Relaxed surfaces of Ti8O13 (R-3)

Miller indices refer to the conventional cell with roughly a = 7.7 Å, c = 14.0 Å. A slab's termination, or an adsorbate's site, needn't be the most stable one. Unless it was free, the lattice is the bulk crystal's, which may come from another functional.

A (11-23) slab with O2H added as an adsorbate (HO80Ti48, net moment 1 μB), relaxed in r2SCAN+U with the first 42 atoms held:
129
Lattice="13.0699 0 0 -4.7821 12.831 0 0 0 23.1509" pbc="T T F"
O -0.909 12.677 6.106
O 5.661 12.792 6.149
O 6.466 1.33 6.334
O 2.58 2.435 6.291
O -0.12 1.181 6.356
O 9.236 2.48 6.486
Ti 4.357 1.793 6.565
Ti 10.975 1.77 6.693
O -1.143 3.409 6.661
O 5.32 3.569 6.759
O 1.026 4.772 6.833
Ti 0.89 2.758 6.861
Ti 7.484 2.793 6.921
O 7.499 4.82 6.883
O 3.966 6.293 6.917
O 10.422 6.343 6.862
O -1.118 9.877 7.196
O 5.393 9.914 7.201
Ti -0.904 5.277 7.337
Ti 5.583 5.253 7.327
Ti 2.002 6.309 7.327
Ti 8.56 6.357 7.31
O -0.06 7.265 7.419
O 6.459 7.261 7.413
Ti -2.031 8.174 7.394
Ti 4.497 8.201 7.395
O 2.483 8.422 7.466
O 9.008 8.478 7.491
Ti 0.743 9.293 7.593
Ti 7.287 9.33 7.602
Ti -0.971 11.893 7.621
Ti 5.516 11.898 7.651
Ti 0.277 0.239 8.024
Ti 6.722 0.264 8.006
O 0.968 11.269 7.966
O 7.456 11.307 7.969
O -2.789 12.224 8.224
O 3.734 12.247 8.199
O 4.681 0.835 8.293
O 11.157 0.968 8.341
O 0.892 2.124 8.569
O 7.415 2.131 8.596
O 5.617 5.162 9.115
O -0.913 5.161 9.152
O 1.781 6.534 9.296
O 8.311 6.552 9.287
O 4.543 7.887 9.334
O -1.988 7.905 9.351
Ti -0.299 7.078 9.543
Ti 6.254 7.098 9.534
O 0.61 8.924 9.556
O 7.116 8.943 9.561
Ti 2.659 8.376 9.685
Ti 9.194 8.383 9.682
O 5.718 11.793 9.927
O -3.733 10.275 10
O 2.824 10.259 10.027
O -0.807 11.759 9.973
Ti 0.876 10.825 10.07
Ti 7.407 10.843 10.078
O 0.002 0.002 10.333
Ti -2.757 11.894 10.262
Ti 3.76 11.903 10.315
O 1.762 12.826 10.328
Ti 4.533 0.902 10.384
Ti 11.051 0.93 10.428
Ti 0.893 1.992 10.58
Ti 7.41 1.997 10.605
O 5.471 2.56 10.648
O 12.025 2.547 10.68
O 2.575 1.035 10.76
O 9.095 1.051 10.758
Ti -0.899 4.442 11.022
Ti 5.628 4.441 11.003
O 1.173 3.882 11.125
O 7.68 3.892 11.138
Ti 2.036 5.728 11.165
Ti 8.593 5.74 11.158
O 10.278 4.908 11.345
O 3.752 4.943 11.362
O -0.023 6.275 11.418
O 6.514 6.289 11.393
O 2.661 7.657 11.564
O 9.212 7.654 11.552
O 0.88 10.689 12.077
O 7.465 10.709 12.079
O -2.875 11.867 12.344
O 4.552 0.586 12.466
O 11.06 0.582 12.479
O 3.609 11.963 12.452
O 0.836 1.517 12.706
O 7.319 1.546 12.715
Ti 1.552 12.546 12.665
Ti 8.026 12.592 12.654
Ti 2.782 0.93 13.02
Ti 9.227 0.873 13.021
Ti 1.011 3.493 13.087
Ti 7.555 3.524 13.103
O -0.712 4.335 13.209
O 5.804 4.407 13.205
Ti 3.78 4.643 13.303
Ti 10.333 4.633 13.3
O 8.359 5.548 13.283
O 1.827 5.552 13.278
Ti -0.235 6.467 13.403
Ti 6.281 6.518 13.359
Ti 9.207 7.537 13.366
Ti 2.736 7.659 13.356
O 2.906 2.915 13.482
O 9.407 2.925 13.477
O -2.11 6.471 13.827
O 4.324 6.563 13.768
O 0.846 8.012 13.844
O 7.271 8.049 13.849
O 3.003 9.372 13.767
Ti 0.815 10.06 13.759
Ti 7.427 10.059 13.77
O 9.422 9.42 14.011
Ti -2.673 11.059 13.989
O -0.969 10.326 14.167
O 5.661 10.386 14.174
O 1.736 11.549 14.349
O 8.382 11.637 14.324
Ti 3.976 11.08 14.421
O 2.632 0.032 14.528
O 9.125 0.135 14.621
O 3.442 10.53 16.144
O 4.668 11.152 16.595
H 4.355 12.026 16.878

A (11-23) slab with O2H added as an adsorbate (HO80Ti48, net moment 1 μB), relaxed in r2SCAN+U with the first 42 atoms held:
129
Lattice="13.0699 0 0 -4.7821 12.831 0 0 0 23.1509" pbc="T T F"
O -0.909 12.677 6.106
O 5.661 12.792 6.149
O 6.466 1.33 6.334
O 2.58 2.435 6.291
O -0.12 1.181 6.356
O 9.236 2.48 6.486
Ti 4.357 1.793 6.565
Ti 10.975 1.77 6.693
O -1.143 3.409 6.661
O 5.32 3.569 6.759
O 1.026 4.772 6.833
Ti 0.89 2.758 6.861
Ti 7.484 2.793 6.921
O 7.499 4.82 6.883
O 3.966 6.293 6.917
O 10.422 6.343 6.862
O -1.118 9.877 7.196
O 5.393 9.914 7.201
Ti -0.904 5.277 7.337
Ti 5.583 5.253 7.327
Ti 2.002 6.309 7.327
Ti 8.56 6.357 7.31
O -0.06 7.265 7.419
O 6.459 7.261 7.413
Ti -2.031 8.174 7.394
Ti 4.497 8.201 7.395
O 2.483 8.422 7.466
O 9.008 8.478 7.491
Ti 0.743 9.293 7.593
Ti 7.287 9.33 7.602
Ti -0.971 11.893 7.621
Ti 5.516 11.898 7.651
Ti 0.277 0.239 8.024
Ti 6.722 0.264 8.006
O 0.968 11.269 7.966
O 7.456 11.307 7.969
O -2.789 12.224 8.224
O 3.734 12.247 8.199
O 4.681 0.835 8.293
O 11.157 0.968 8.341
O 0.892 2.124 8.569
O 7.415 2.131 8.596
O 5.617 5.161 9.113
O -0.911 5.16 9.151
O 1.78 6.536 9.296
O 8.311 6.549 9.285
O -1.987 7.904 9.35
O 4.55 7.901 9.336
Ti -0.298 7.079 9.546
Ti 6.251 7.096 9.539
O 0.601 8.932 9.562
O 7.118 8.942 9.562
Ti 2.656 8.374 9.68
Ti 9.193 8.377 9.682
O 5.716 11.792 9.933
O -3.732 10.273 9.997
O 2.82 10.269 10.025
O -0.806 11.756 9.968
Ti 0.883 10.834 10.066
Ti 7.408 10.841 10.076
O 0.002 -0.001 10.335
Ti -2.758 11.891 10.263
Ti 3.752 11.907 10.309
O 1.753 12.829 10.311
Ti 4.53 0.899 10.372
Ti 11.051 0.929 10.428
Ti 0.895 1.998 10.581
Ti 7.396 1.987 10.6
O 5.47 2.552 10.64
O 12.024 2.541 10.685
O 2.578 1.034 10.764
O 9.086 1.047 10.774
Ti -0.892 4.444 11.026
Ti 5.629 4.442 11.007
O 1.174 3.885 11.128
O 7.686 3.877 11.121
Ti 8.593 5.726 11.153
Ti 2.049 5.751 11.175
O 10.277 4.887 11.344
O 3.752 4.943 11.355
O -0.026 6.27 11.417
O 6.517 6.27 11.394
O 9.218 7.637 11.547
O 2.653 7.673 11.556
O 7.481 10.695 12.08
O 0.884 10.781 12.09
O -2.88 11.866 12.342
O 4.578 0.569 12.446
O 11.062 0.553 12.476
O 3.529 11.964 12.457
O 0.841 1.515 12.706
O 7.278 1.506 12.737
Ti 1.547 12.598 12.7
Ti 8.046 12.58 12.653
Ti 9.254 0.874 13.032
Ti 2.777 0.954 13.018
Ti 1.025 3.505 13.092
Ti 7.547 3.514 13.085
O -0.713 4.318 13.211
O 5.806 4.352 13.184
Ti 10.336 4.61 13.298
Ti 3.794 4.675 13.309
O 8.36 5.513 13.274
O 1.82 5.552 13.296
Ti -0.249 6.481 13.401
Ti 6.281 6.502 13.379
Ti 9.217 7.514 13.362
Ti 2.65 7.622 13.373
O 2.915 2.909 13.473
O 9.396 2.885 13.461
O -2.127 6.439 13.834
O 4.397 6.511 13.808
O 0.708 8.077 13.844
Ti 7.473 10.02 13.758
Ti 0.808 10.061 13.753
O 7.308 8.025 13.866
O 2.766 9.566 13.929
O 9.438 9.41 13.977
Ti -2.667 11.066 13.992
O -0.984 10.343 14.189
O 5.667 10.289 14.157
O 8.384 11.614 14.33
O 1.458 11.835 14.284
Ti 4.024 10.994 14.37
O 2.627 0.055 14.518
O 9.162 0.1 14.593
O 3.473 10.689 16.135
O 4.704 11.241 16.662
H 4.482 12.182 16.736

A (11-23) slab with O2H added as an adsorbate (HO80Ti48, net moment 1 μB), relaxed in r2SCAN+U with the first 42 atoms held:
129
Lattice="13.0699 0 0 -4.7821 12.831 0 0 0 23.1509" pbc="T T F"
O -0.909 12.677 6.106
O 5.661 12.792 6.149
O 6.466 1.33 6.334
O 2.58 2.435 6.291
O -0.12 1.181 6.356
O 9.236 2.48 6.486
Ti 4.357 1.793 6.565
Ti 10.975 1.77 6.693
O -1.143 3.409 6.661
O 5.32 3.569 6.759
O 1.026 4.772 6.833
Ti 0.89 2.758 6.861
Ti 7.484 2.793 6.921
O 7.499 4.82 6.883
O 3.966 6.293 6.917
O 10.422 6.343 6.862
O -1.118 9.877 7.196
O 5.393 9.914 7.201
Ti -0.904 5.277 7.337
Ti 5.583 5.253 7.327
Ti 2.002 6.309 7.327
Ti 8.56 6.357 7.31
O -0.06 7.265 7.419
O 6.459 7.261 7.413
Ti -2.031 8.174 7.394
Ti 4.497 8.201 7.395
O 2.483 8.422 7.466
O 9.008 8.478 7.491
Ti 0.743 9.293 7.593
Ti 7.287 9.33 7.602
Ti -0.971 11.893 7.621
Ti 5.516 11.898 7.651
Ti 0.277 0.239 8.024
Ti 6.722 0.264 8.006
O 0.968 11.269 7.966
O 7.456 11.307 7.969
O -2.789 12.224 8.224
O 3.734 12.247 8.199
O 4.681 0.835 8.293
O 11.157 0.968 8.341
O 0.892 2.124 8.569
O 7.415 2.131 8.596
O 5.617 5.163 9.115
O -0.915 5.16 9.151
O 1.78 6.532 9.298
O 8.311 6.553 9.287
O 4.541 7.887 9.335
O -1.989 7.905 9.352
Ti -0.301 7.077 9.544
Ti 6.254 7.1 9.535
O 0.61 8.924 9.556
O 7.114 8.946 9.561
Ti 2.658 8.373 9.689
Ti 9.191 8.382 9.684
O 5.719 11.789 9.923
O -3.733 10.277 9.998
O 2.824 10.257 10.03
O -0.805 11.758 9.972
Ti 0.877 10.825 10.07
Ti 7.413 10.85 10.077
O 0.007 -0.001 10.316
Ti -2.752 11.895 10.258
Ti 3.759 11.901 10.311
O 1.762 12.825 10.325
Ti 4.533 0.902 10.385
Ti 11.047 0.921 10.431
Ti 0.89 1.986 10.581
Ti 7.41 1.995 10.605
O 5.47 2.559 10.648
O 12.024 2.538 10.681
O 2.573 1.031 10.761
O 9.094 1.046 10.751
Ti -0.9 4.436 11.021
Ti 5.626 4.441 11.002
O 1.171 3.877 11.126
O 7.677 3.89 11.137
Ti 2.033 5.724 11.166
Ti 8.589 5.739 11.159
O 10.276 4.905 11.346
O 3.748 4.94 11.362
O -0.025 6.271 11.417
O 6.511 6.287 11.394
O 2.66 7.656 11.57
O 9.207 7.654 11.554
O 0.877 10.688 12.076
O 7.448 10.672 12.072
O -2.877 11.856 12.338
O 4.546 0.587 12.468
O 11.058 0.577 12.484
O 3.608 11.96 12.462
Ti 8.029 12.58 12.601
O 0.834 1.512 12.701
O 7.316 1.541 12.714
Ti 1.549 12.546 12.67
Ti 2.777 0.925 13.022
Ti 9.225 0.865 13.028
Ti 1.006 3.488 13.089
Ti 7.551 3.522 13.101
O -0.716 4.334 13.207
O 5.799 4.403 13.204
Ti 3.774 4.637 13.304
Ti 10.327 4.63 13.297
O 1.825 5.547 13.28
O 8.353 5.542 13.283
Ti -0.244 6.464 13.403
Ti 6.275 6.513 13.362
Ti 9.199 7.533 13.37
Ti 2.73 7.651 13.363
O 2.9 2.91 13.489
O 9.402 2.923 13.478
O -2.118 6.467 13.829
O 4.317 6.555 13.774
O 0.835 8.005 13.842
O 2.989 9.362 13.798
Ti 0.802 10.054 13.757
Ti 7.422 10.053 13.767
O 7.263 8.04 13.858
O 9.407 9.416 14.018
Ti -2.685 11.055 13.987
O -0.986 10.317 14.156
O 5.645 10.369 14.167
O 1.707 11.548 14.346
O 8.363 11.635 14.3
Ti 3.975 11.071 14.419
O 2.625 0.023 14.527
O 9.125 0.137 14.626
O 3.433 10.621 16.166
O 4.698 11.18 16.58
H 4.454 12.1 16.772

A (11-23) slab with O2H added as an adsorbate (HO80Ti48, net moment 1 μB), relaxed in r2SCAN+U with the first 42 atoms held:
129
Lattice="13.0699 0 0 -4.7821 12.831 0 0 0 23.1509" pbc="T T F"
O -0.909 12.677 6.106
O 5.661 12.792 6.149
O 6.466 1.33 6.334
O 2.58 2.435 6.291
O -0.12 1.181 6.356
O 9.236 2.48 6.486
Ti 4.357 1.793 6.565
Ti 10.975 1.77 6.693
O -1.143 3.409 6.661
O 5.32 3.569 6.759
O 1.026 4.772 6.833
Ti 0.89 2.758 6.861
Ti 7.484 2.793 6.921
O 7.499 4.82 6.883
O 3.966 6.293 6.917
O 10.422 6.343 6.862
O -1.118 9.877 7.196
O 5.393 9.914 7.201
Ti -0.904 5.277 7.337
Ti 5.583 5.253 7.327
Ti 2.002 6.309 7.327
Ti 8.56 6.357 7.31
O -0.06 7.265 7.419
O 6.459 7.261 7.413
Ti -2.031 8.174 7.394
Ti 4.497 8.201 7.395
O 2.483 8.422 7.466
O 9.008 8.478 7.491
Ti 0.743 9.293 7.593
Ti 7.287 9.33 7.602
Ti -0.971 11.893 7.621
Ti 5.516 11.898 7.651
Ti 0.277 0.239 8.024
Ti 6.722 0.264 8.006
O 0.968 11.269 7.966
O 7.456 11.307 7.969
O -2.789 12.224 8.224
O 3.734 12.247 8.199
O 4.681 0.835 8.293
O 11.157 0.968 8.341
O 0.892 2.124 8.569
O 7.415 2.131 8.596
O 5.618 5.16 9.115
O -0.913 5.159 9.152
O 1.78 6.533 9.297
O 8.312 6.55 9.286
O 4.542 7.883 9.334
O -1.987 7.904 9.351
Ti -0.299 7.077 9.543
Ti 6.254 7.095 9.534
O 0.609 8.925 9.556
O 7.116 8.941 9.562
Ti 2.659 8.377 9.685
Ti 9.194 8.381 9.682
O 5.721 11.789 9.923
O -3.73 10.274 9.998
O 2.824 10.258 10.03
O -0.807 11.76 9.974
Ti 0.876 10.828 10.071
Ti 7.411 10.842 10.073
O 0.007 0.004 10.333
Ti -2.759 11.897 10.261
Ti 3.76 11.903 10.312
O 1.763 12.826 10.321
Ti 4.531 0.904 10.384
Ti 11.056 0.92 10.433
Ti 0.894 1.994 10.578
Ti 7.416 1.991 10.606
O 5.472 2.558 10.65
O 12.028 2.542 10.686
O 2.574 1.037 10.763
O 9.097 1.045 10.75
Ti -0.9 4.44 11.022
Ti 5.628 4.437 11.002
O 1.176 3.884 11.123
O 7.679 3.887 11.138
Ti 2.037 5.728 11.164
Ti 8.592 5.734 11.156
O 10.277 4.896 11.347
O 3.752 4.942 11.359
O -0.026 6.272 11.417
O 6.515 6.285 11.392
O 9.213 7.648 11.55
O 2.662 7.66 11.57
O 0.878 10.691 12.078
O 7.47 10.719 12.075
O -2.868 11.869 12.344
O 4.548 0.589 12.469
O 11.051 0.591 12.487
O 3.609 11.959 12.456
Ti 8.028 12.599 12.644
O 0.827 1.515 12.705
O 7.315 1.538 12.718
Ti 1.558 12.546 12.671
Ti 2.783 0.919 13.019
Ti 9.227 0.865 13.034
Ti 1.01 3.488 13.083
Ti 7.551 3.52 13.103
O -0.712 4.336 13.21
O 5.801 4.405 13.205
Ti 3.779 4.637 13.301
Ti 10.326 4.624 13.304
O 8.355 5.542 13.28
O 1.833 5.56 13.276
Ti -0.25 6.462 13.401
Ti 6.281 6.516 13.357
Ti 9.203 7.532 13.366
Ti 2.725 7.638 13.36
O 2.899 2.915 13.483
O 9.398 2.923 13.49
O -2.122 6.464 13.834
O 4.323 6.561 13.766
O 0.829 8 13.842
O 2.981 9.357 13.804
Ti 0.811 10.048 13.757
Ti 7.428 10.055 13.763
O 7.27 8.044 13.852
O 9.415 9.418 14.003
Ti -2.672 11.055 13.988
O -0.978 10.314 14.16
O 5.649 10.365 14.152
O 1.716 11.539 14.347
O 8.366 11.63 14.319
Ti 3.974 11.064 14.403
O 2.631 0.024 14.53
O 9.141 0.126 14.627
O 3.444 10.676 16.164
O 4.73 11.162 16.612
H 4.542 12.103 16.763

A (11-23) slab with O2H added as an adsorbate (HO80Ti48, net moment 1 μB), relaxed in r2SCAN+U with the first 42 atoms held:
129
Lattice="13.0699 0 0 -4.7821 12.831 0 0 0 23.1509" pbc="T T F"
O -0.909 12.677 6.106
O 5.661 12.792 6.149
O 6.466 1.33 6.334
O 2.58 2.435 6.291
O -0.12 1.181 6.356
O 9.236 2.48 6.486
Ti 4.357 1.793 6.565
Ti 10.975 1.77 6.693
O -1.143 3.409 6.661
O 5.32 3.569 6.759
O 1.026 4.772 6.833
Ti 0.89 2.758 6.861
Ti 7.484 2.793 6.921
O 7.499 4.82 6.883
O 3.966 6.293 6.917
O 10.422 6.343 6.862
O -1.118 9.877 7.196
O 5.393 9.914 7.201
Ti -0.904 5.277 7.337
Ti 5.583 5.253 7.327
Ti 2.002 6.309 7.327
Ti 8.56 6.357 7.31
O -0.06 7.265 7.419
O 6.459 7.261 7.413
Ti -2.031 8.174 7.394
Ti 4.497 8.201 7.395
O 2.483 8.422 7.466
O 9.008 8.478 7.491
Ti 0.743 9.293 7.593
Ti 7.287 9.33 7.602
Ti -0.971 11.893 7.621
Ti 5.516 11.898 7.651
Ti 0.277 0.239 8.024
Ti 6.722 0.264 8.006
O 0.968 11.269 7.966
O 7.456 11.307 7.969
O -2.789 12.224 8.224
O 3.734 12.247 8.199
O 4.681 0.835 8.293
O 11.157 0.968 8.341
O 0.892 2.124 8.569
O 7.415 2.131 8.596
O 5.624 5.163 9.115
O -0.925 5.169 9.155
O 1.771 6.523 9.301
O 8.316 6.553 9.288
O 4.547 7.891 9.335
O -1.989 7.898 9.351
Ti -0.297 7.091 9.524
Ti 6.254 7.098 9.538
O 0.602 8.928 9.556
O 7.12 8.942 9.561
Ti 2.659 8.383 9.687
Ti 9.195 8.388 9.68
O 5.718 11.782 9.919
O -3.731 10.275 10
O 2.814 10.262 10.035
O -0.811 11.763 9.964
Ti 0.872 10.834 10.091
Ti 7.411 10.841 10.08
O 0.002 0.008 10.328
Ti -2.754 11.896 10.267
Ti 3.758 11.899 10.311
O 1.756 12.83 10.337
Ti 4.526 0.913 10.385
Ti 11.043 0.906 10.423
Ti 0.897 1.991 10.581
Ti 7.424 1.994 10.604
O 5.495 2.56 10.647
O 2.57 1.045 10.732
O 9.1 1.037 10.73
O 12.022 2.544 10.665
Ti -0.923 4.398 11.001
Ti 5.657 4.437 11.005
O 1.134 3.912 11.142
O 7.717 3.895 11.127
Ti 2.092 5.726 11.154
Ti 8.596 5.758 11.164
O 3.759 4.908 11.358
O 10.303 4.959 11.369
O 6.527 6.281 11.399
O -0.07 6.364 11.442
O 2.659 7.636 11.545
O 9.225 7.668 11.554
O 0.812 10.687 12.085
O 7.466 10.697 12.081
O -2.881 11.876 12.35
O 4.519 0.618 12.445
O 3.637 11.941 12.448
O 11.075 0.575 12.47
O 0.823 1.52 12.696
O 7.359 1.552 12.714
Ti 1.587 12.597 12.684
Ti 8.038 12.579 12.661
Ti 9.248 0.826 13.048
Ti 2.791 0.905 13.02
Ti 1.046 3.465 13.096
Ti 7.605 3.524 13.094
O -0.676 4.368 13.234
O 5.839 4.362 13.186
Ti 3.831 4.643 13.32
Ti 10.356 4.638 13.313
O 1.769 5.551 13.312
O 8.41 5.552 13.292
Ti -0.168 6.424 13.283
Ti 6.287 6.505 13.384
Ti 9.254 7.55 13.365
Ti 2.646 7.573 13.373
O 2.901 2.922 13.497
O 9.453 2.939 13.49
O -1.986 6.522 13.759
O 4.389 6.477 13.817
O 0.667 7.972 13.845
O 7.315 8.02 13.836
Ti 7.445 10.034 13.768
Ti 0.81 10.079 13.756
O 2.772 9.484 13.896
O 9.409 9.411 14.022
Ti -2.651 11.057 14.012
O -1.018 10.292 14.193
O 5.642 10.269 14.167
O 8.355 11.619 14.331
O 1.506 11.708 14.309
Ti 3.976 10.961 14.355
O 2.645 0.017 14.542
O 9.154 0.083 14.616
O 3.456 10.703 16.138
O 4.681 11.223 16.699
H 4.495 12.176 16.715

A (11-23) slab with O2H added as an adsorbate (HO80Ti48, net moment 1 μB), relaxed in r2SCAN+U with the first 42 atoms held:
129
Lattice="13.0699 0 0 -4.7821 12.831 0 0 0 23.1509" pbc="T T F"
O -0.909 12.677 6.106
O 5.661 12.792 6.149
O 6.466 1.33 6.334
O 2.58 2.435 6.291
O -0.12 1.181 6.356
O 9.236 2.48 6.486
Ti 4.357 1.793 6.565
Ti 10.975 1.77 6.693
O -1.143 3.409 6.661
O 5.32 3.569 6.759
O 1.026 4.772 6.833
Ti 0.89 2.758 6.861
Ti 7.484 2.793 6.921
O 7.499 4.82 6.883
O 3.966 6.293 6.917
O 10.422 6.343 6.862
O -1.118 9.877 7.196
O 5.393 9.914 7.201
Ti -0.904 5.277 7.337
Ti 5.583 5.253 7.327
Ti 2.002 6.309 7.327
Ti 8.56 6.357 7.31
O -0.06 7.265 7.419
O 6.459 7.261 7.413
Ti -2.031 8.174 7.394
Ti 4.497 8.201 7.395
O 2.483 8.422 7.466
O 9.008 8.478 7.491
Ti 0.743 9.293 7.593
Ti 7.287 9.33 7.602
Ti -0.971 11.893 7.621
Ti 5.516 11.898 7.651
Ti 0.277 0.239 8.024
Ti 6.722 0.264 8.006
O 0.968 11.269 7.966
O 7.456 11.307 7.969
O -2.789 12.224 8.224
O 3.734 12.247 8.199
O 4.681 0.835 8.293
O 11.157 0.968 8.341
O 0.892 2.124 8.569
O 7.415 2.131 8.596
O 5.617 5.161 9.114
O -0.911 5.164 9.151
O 1.782 6.537 9.297
O 8.311 6.55 9.286
O 4.541 7.888 9.335
O -1.987 7.905 9.351
Ti -0.298 7.081 9.544
Ti 6.253 7.097 9.534
O 0.61 8.929 9.556
O 7.115 8.942 9.561
Ti 2.657 8.378 9.688
Ti 9.193 8.379 9.682
O 5.718 11.79 9.927
O -3.732 10.272 9.996
O 2.818 10.262 10.04
O -0.809 11.756 9.96
Ti 0.875 10.832 10.08
Ti 7.411 10.843 10.075
O 0 0.001 10.331
Ti -2.756 11.891 10.258
Ti 3.769 11.897 10.317
O 1.76 12.822 10.345
Ti 4.522 0.904 10.388
Ti 11.053 0.933 10.424
Ti 0.891 1.992 10.579
Ti 7.409 1.991 10.605
O 5.479 2.557 10.649
O 2.569 1.031 10.745
O 12.024 2.55 10.673
O 9.099 1.049 10.759
Ti -0.895 4.443 11.02
Ti 5.631 4.437 11.001
O 1.176 3.883 11.12
O 7.685 3.888 11.134
Ti 2.04 5.729 11.166
Ti 8.595 5.735 11.155
O 10.282 4.906 11.341
O 3.757 4.948 11.362
O -0.02 6.275 11.417
O 6.517 6.284 11.39
O 9.214 7.65 11.551
O 2.665 7.663 11.569
O 0.808 10.664 12.076
O 7.479 10.706 12.077
O -2.875 11.862 12.341
O 4.529 0.595 12.45
O 11.076 0.587 12.476
O 3.663 11.95 12.47
Ti 8.047 12.591 12.649
O 0.831 1.515 12.7
O 7.335 1.54 12.716
Ti 1.604 12.562 12.684
Ti 2.8 0.912 13.011
Ti 9.262 0.881 13.027
Ti 1.019 3.484 13.081
Ti 7.557 3.525 13.098
O -0.706 4.329 13.205
O 5.806 4.405 13.204
Ti 3.776 4.642 13.304
Ti 10.339 4.629 13.296
O 8.364 5.537 13.278
O 1.832 5.552 13.276
Ti -0.229 6.453 13.404
Ti 6.278 6.511 13.357
Ti 9.211 7.525 13.366
Ti 2.74 7.671 13.358
O 2.908 2.919 13.482
O 9.412 2.921 13.477
Ti 0.77 10.036 13.735
O -2.105 6.462 13.827
O 4.323 6.572 13.769
O 0.849 7.998 13.845
O 7.276 8.032 13.846
O 2.976 9.401 13.767
Ti 7.465 10.038 13.76
O 9.409 9.406 14.015
Ti -2.674 11.063 13.992
O -1.006 10.261 14.162
O 5.683 10.346 14.179
O 1.581 11.606 14.296
O 8.388 11.627 14.324
Ti 4.036 11.067 14.366
O 2.65 0.004 14.529
O 9.174 0.133 14.621
O 3.373 10.693 16.09
O 4.646 11.165 16.585
H 4.464 12.108 16.731

A (11-23) slab with O2H added as an adsorbate (HO80Ti48, net moment 1 μB), relaxed in r2SCAN+U with the first 42 atoms held:
129
Lattice="13.0699 0 0 -4.7821 12.831 0 0 0 23.1509" pbc="T T F"
O -0.909 12.677 6.106
O 5.661 12.792 6.149
O 6.466 1.33 6.334
O 2.58 2.435 6.291
O -0.12 1.181 6.356
O 9.236 2.48 6.486
Ti 4.357 1.793 6.565
Ti 10.975 1.77 6.693
O -1.143 3.409 6.661
O 5.32 3.569 6.759
O 1.026 4.772 6.833
Ti 0.89 2.758 6.861
Ti 7.484 2.793 6.921
O 7.499 4.82 6.883
O 3.966 6.293 6.917
O 10.422 6.343 6.862
O -1.118 9.877 7.196
O 5.393 9.914 7.201
Ti -0.904 5.277 7.337
Ti 5.583 5.253 7.327
Ti 2.002 6.309 7.327
Ti 8.56 6.357 7.31
O -0.06 7.265 7.419
O 6.459 7.261 7.413
Ti -2.031 8.174 7.394
Ti 4.497 8.201 7.395
O 2.483 8.422 7.466
O 9.008 8.478 7.491
Ti 0.743 9.293 7.593
Ti 7.287 9.33 7.602
Ti -0.971 11.893 7.621
Ti 5.516 11.898 7.651
Ti 0.277 0.239 8.024
Ti 6.722 0.264 8.006
O 0.968 11.269 7.966
O 7.456 11.307 7.969
O -2.789 12.224 8.224
O 3.734 12.247 8.199
O 4.681 0.835 8.293
O 11.157 0.968 8.341
O 0.892 2.124 8.569
O 7.415 2.131 8.596
O 5.632 5.205 9.114
O -0.912 5.167 9.151
O 1.791 6.529 9.313
O 8.311 6.562 9.283
O 4.441 7.93 9.34
O -1.965 7.939 9.358
Ti -0.3 7.068 9.544
Ti 6.269 7.13 9.558
O 0.722 8.893 9.553
O 7.083 8.939 9.569
Ti 9.2 8.379 9.689
Ti 2.665 8.312 9.887
O 5.717 11.783 9.918
O -3.742 10.271 9.988
O -0.804 11.737 9.963
O 2.845 10.211 10.089
Ti 0.892 10.831 10.091
Ti 7.41 10.854 10.079
O 13.068 0.001 10.323
Ti -2.756 11.892 10.264
Ti 3.767 11.887 10.329
O 1.764 12.806 10.315
Ti 4.519 0.896 10.387
Ti 11.05 0.933 10.424
Ti 0.891 1.995 10.584
Ti 7.415 1.986 10.601
O 5.479 2.551 10.625
O 2.565 1.024 10.729
O 9.097 1.037 10.739
O 12.026 2.551 10.668
Ti -0.895 4.441 11.031
Ti 5.633 4.423 11
O 1.182 3.887 11.128
O 7.69 3.885 11.119
Ti 2.045 5.729 11.17
Ti 8.594 5.736 11.153
O 10.283 4.915 11.333
O 3.765 4.968 11.353
O -0.015 6.273 11.407
O 6.502 6.278 11.384
O 9.207 7.652 11.546
O 2.625 7.682 11.579
O 0.816 10.681 12.079
O 7.468 10.707 12.077
O -2.892 11.866 12.344
O 4.517 0.608 12.442
O 11.07 0.583 12.47
O 3.648 11.95 12.47
O 0.827 1.521 12.694
O 7.337 1.543 12.7
Ti 1.587 12.58 12.705
Ti 8.042 12.593 12.66
Ti 2.786 0.915 13.018
Ti 9.253 0.867 13.031
Ti 1.023 3.499 13.093
Ti 7.573 3.516 13.086
O -0.708 4.332 13.202
O 5.816 4.358 13.172
Ti 3.792 4.628 13.3
Ti 10.346 4.635 13.293
O 1.846 5.541 13.269
O 8.357 5.537 13.27
Ti -0.23 6.496 13.401
Ti 6.302 6.48 13.371
Ti 9.208 7.532 13.369
O 2.906 2.912 13.484
O 9.422 2.922 13.469
Ti 2.786 7.665 13.548
Ti 0.778 10.052 13.747
O -2.121 6.465 13.822
O 4.39 6.498 13.823
Ti 7.447 10.036 13.763
O 0.757 8.036 13.851
O 7.277 8.025 13.852
O 2.854 9.495 13.889
O 9.391 9.412 14.012
Ti -2.676 11.062 14.001
O -1.028 10.285 14.164
O 5.652 10.31 14.174
O 8.355 11.625 14.332
O 1.509 11.675 14.315
Ti 4.014 11.05 14.394
O 2.628 0.015 14.534
O 9.158 0.139 14.624
O 3.414 10.737 16.15
O 4.699 11.23 16.597
H 4.529 12.181 16.689
